Relaxed crystal structures

LiLu2BiO6 (P21/c), relaxed in r2SCAN:
{"group": "P2_1/n", "cell": {"a": 5.335, "b": 5.557, "c": 8.467, "beta": 86.07}, "sites": [["Lu", "4e", 0.957, 0.0623, 0.2402], ["Li", "2c", 0, 0.5, 0], ["Bi", "2b", 0.5, 0, 0], ["O", "4e", 0.1659, 0.408, 0.2771], ["O", "4e", 0.6966, 0.2899, 0.0984], ["O", "4e", 0.6981, 0.2959, 0.4324]]}

LuScO3 (Pnma), relaxed in r2SCAN:
{"group": "Pnma", "cell": {"a": 5.647, "b": 7.896, "c": 5.338}, "sites": [["Lu", "4c", 0.0639, 0.25, 0.4772], ["Sc", "4a", 0, 0, 0], ["O", "4c", 0.4362, 0.25, 0.6392], ["O", "8d", 0.1922, 0.5729, 0.6887]]}

LiLaLuBiO6 (P21), relaxed in r2SCAN:
{"group": "P2_1", "cell": {"a": 5.511, "b": 5.7, "c": 8.423, "beta": 87.6}, "sites": [["Lu", "2a", 0.7075, 0.072, -0.0153], ["La", "2a", 0.7698, 0.9572, 0.503], ["Li", "2a", 0.7862, 0.5157, 0.7855], ["Bi", "2a", 0.2269, 0.0059, 0.7679], ["O", "2a", 0.9177, 0.4219, 0.0065], ["O", "2a", 0.6439, 0.5522, 0.4682], ["O", "2a", 0.4278, 0.297, 0.8443], ["O", "2a", 0.4743, 0.3009, 0.1691], ["O", "2a", 0.0383, 0.7144, 0.6785], ["O", "2a", 0.0826, 0.6958, 0.2849]]}

LiLa2BiO6 (P21/c), relaxed in r2SCAN:
{"group": "P2_1/c", "cell": {"a": 5.694, "b": 5.926, "c": 9.863, "beta": 124.45}, "sites": [["Li", "2a", 0, 0, 0], ["La", "4e", 0.2328, 0.0571, 0.7488], ["Bi", "2d", 0.5, 0, 0.5], ["O", "4e", 0.1494, 0.1929, 0.4472], ["O", "4e", 0.2513, 0.7065, 0.4417], ["O", "4e", 0.3605, 0.0394, 0.2536]]}

LuZr2Pt3Sn2Bi (Imm2), relaxed in r2SCAN:
{"group": "Imm2", "cell": {"a": 4.565, "b": 13.713, "c": 6.449}, "sites": [["Lu", "2a", 0, 0, 0], ["Zr", "4d", 0, 0.33, -0.0029], ["Bi", "2a", 0, 0, 0.5048], ["Sn", "4d", 0, 0.3356, 0.4954], ["Pt", "2b", 0, 0.5, 0.7519], ["Pt", "4d", 0, 0.174, 0.7464]]}

LuHf2Pt3Sn2Bi (Imm2), relaxed in r2SCAN:
{"group": "Imm2", "cell": {"a": 4.552, "b": 13.675, "c": 6.423}, "sites": [["Lu", "2a", 0, 0, 0], ["Hf", "4d", 0, 0.3297, -0.0039], ["Bi", "2a", 0, 0, 0.5053], ["Sn", "4d", 0, 0.3357, 0.4937], ["Pt", "2b", 0, 0.5, 0.7546], ["Pt", "4d", 0, 0.1747, 0.744]]}

LuHf2Pt3Sn2Bi (I-4m2), relaxed in r2SCAN:
{"group": "I-4m2", "cell": {"a": 4.549, "c": 19.325}, "sites": [["Lu", "2a", 0, 0, 0], ["Bi", "2b", 0, 0, 0.5], ["Hf", "4e", 0, 0, 0.3308], ["Sn", "4e", 0, 0, 0.1683], ["Pt", "4f", 0, 0.5, 0.0916], ["Pt", "2d", 0, 0.5, 0.75]]}

LuHf2Pt3Sn2Bi (C2221), relaxed in r2SCAN:
{"group": "C222_1", "cell": {"a": 19.32, "b": 6.435, "c": 6.432}, "sites": [["Lu", "4a", 0.9152, 0, 0], ["Bi", "4a", 0.0836, 0, 0], ["Hf", "4a", 0.2517, 0, 0], ["Sn", "4a", 0.4146, 0, 0], ["Hf", "4a", 0.5837, 0, 0], ["Sn", "4a", 0.7514, 0, 0], ["Pt", "4b", 0, 0.2726, 0.25], ["Pt", "8c", 0.1703, 0.7401, 0.2471]]}

LuZr2NiPt2Sn2Bi (C2221), relaxed in r2SCAN:
{"group": "C222_1", "cell": {"a": 19.18, "b": 6.368, "c": 6.367}, "sites": [["Lu", "4a", 0.9172, 0, 0], ["Bi", "4a", 0.079, 0, 0], ["Zr", "4a", 0.2517, 0, 0], ["Sn", "4a", 0.4197, 0, 0], ["Zr", "4a", 0.5794, 0, 0], ["Sn", "4a", 0.7511, 0, 0], ["Ni", "4b", 0, 0.2682, 0.25], ["Pt", "8c", 0.1682, 0.7409, 0.248]]}

LuHf2Pt3SnGeBi (C2221), relaxed in r2SCAN:
{"group": "C222_1", "cell": {"a": 19.095, "b": 6.367, "c": 6.379}, "sites": [["Lu", "4a", 0.9166, 0, 0], ["Bi", "4a", 0.0838, 0, 0], ["Hf", "4a", 0.2526, 0, 0], ["Ge", "4a", 0.4153, 0, 0], ["Hf", "4a", 0.5824, 0, 0], ["Sn", "4a", 0.7514, 0, 0], ["Pt", "4b", 0, 0.2807, 0.25], ["Pt", "8c", 0.1684, 0.7358, 0.2524]]}

HfPtGe (F-43m), relaxed in r2SCAN:
{"group": "F-43m", "cell": {"a": 6.137}, "sites": [["Hf", "4a", 0, 0, 0], ["Ge", "4b", 0.5, 0.5, 0.5], ["Pt", "4c", 0.25, 0.25, 0.25]]}

Lu2Bi2Hf3O12 (P-1), relaxed in r2SCAN:
{"group": "P-1", "cell": {"a": 6.333, "b": 6.348, "c": 6.653, "alpha": 97.59, "beta": 99.67, "gamma": 100.54}, "sites": [["Hf", "1a", 0, 0, 0], ["Lu", "2i", 0.1342, 0.3023, 0.6028], ["Hf", "2i", 0.6036, 0.1515, 0.3358], ["Bi", "2i", 0.3, 0.6101, 0.1315], ["O", "2i", 0.3241, 1.0008, 0.1227], ["O", "2i", 0.0673, 0.3092, 0.9289], ["O", "2i", 0.9161, 0.0877, 0.2989], ["O", "2i", 0.4045, 0.5768, 0.7978], ["O", "2i", 0.8164, 0.4091, 0.5662], ["O", "2i", 0.5853, 0.8392, 0.4392]]}

LuHf2Pt3Sn2Bi (P-4m2), relaxed in r2SCAN:
{"group": "P-4m2", "cell": {"a": 4.546, "c": 19.338}, "sites": [["Lu", "2g", 0, 0.5, 0.0883], ["Bi", "2g", 0, 0.5, 0.9129], ["Hf", "2g", 0, 0.5, 0.7431], ["Sn", "2g", 0, 0.5, 0.2564], ["Hf", "2g", 0, 0.5, 0.4189], ["Sn", "2g", 0, 0.5, 0.581], ["Pt", "1a", 0, 0, 0], ["Pt", "2f", 0.5, 0.5, 0.1793], ["Pt", "2e", 0, 0, 0.3382], ["Pt", "1c", 0.5, 0.5, 0.5]]}

LuHf2Pt3Sn2Bi (Cmc21), relaxed in r2SCAN:
{"group": "Cmc2_1", "cell": {"a": 13.57, "b": 7.822, "c": 7.243}, "sites": [["Lu", "4a", 0, -0.0019, 0.25], ["Hf", "8b", 0.3304, 0.0018, 0.2665], ["Bi", "4a", 0, 0.3328, 0.0173], ["Sn", "8b", 0.3343, 0.3326, 0.0177], ["Pt", "4a", 0, 0.3327, 0.4011], ["Pt", "8b", 0.3255, 0.335, 0.3947]]}
